Relaxed crystal structures

Hf8Zr4CN7 (R3m), no spin, relaxed in r2SCAN:
{"group": "R3m", "cell": {"a": 6.481, "c": 23.409}, "sites": [["Hf", "3a", 0, 0, 0.221], ["Hf", "9b", 0.5, 0.5, 0.2208], ["Hf", "3a", 0, 0, 0.778], ["Hf", "9b", 0.4995, 0.5005, 0.7781], ["Zr", "3a", 0, 0, -0.0005], ["Zr", "9b", 0.4993, 0.5007, -0.0004], ["C", "3a", 0, 0, 0.3902], ["N", "9b", 0.5001, 0.4999, 0.3901], ["N", "3a", 0, 0, 0.608], ["N", "9b", 0.4993, 0.5007, 0.6088]]}

Hf26Zr13BN26 (R3), no spin, relaxed in r2SCAN:
{"group": "R3", "cell": {"a": 11.641, "c": 23.489}, "sites": [["Hf", "3a", 0, 0, 0.221], ["Hf", "9b", 0.0769, 0.3079, 0.2215], ["Hf", "9b", 0.158, 0.616, 0.2218], ["Hf", "9b", 0.3088, 0.2322, 0.221], ["Hf", "9b", 0.5383, 0.1533, 0.2212], ["Hf", "3a", 0, 0, 0.7804], ["Hf", "9b", 0.078, 0.3083, 0.7797], ["Hf", "9b", 0.1546, 0.6157, 0.7792], ["Hf", "9b", 0.3087, 0.2311, 0.779], ["Hf", "9b", 0.5386, 0.1539, 0.7796], ["Zr", "3a", 0, 0, 0.0001], ["Zr", "9b", 0.0781, 0.3086, 0.0006], ["Zr", "9b", 0.1531, 0.615, -0.0005], ["Zr", "9b", 0.308, 0.2304, 0], ["Zr", "9b", 0.5377, 0.153, 0.0018], ["B", "3a", 0, 0, 0.3877], ["N", "9b", 0.0769, 0.3095, 0.3906], ["N", "9b", 0.1538, 0.6153, 0.3911], ["N", "9b", 0.3101, 0.2326, 0.3903], ["N", "9b", 0.5384, 0.1538, 0.3905], ["N", "3a", 0, 0, 0.5006], ["N", "3a", 0, 0, 0.6145], ["N", "9b", 0.0765, 0.3076, 0.6109], ["N", "9b", 0.1538, 0.6154, 0.61], ["N", "9b", 0.3059, 0.2299, 0.6098], ["N", "9b", 0.5374, 0.1519, 0.6089]]}
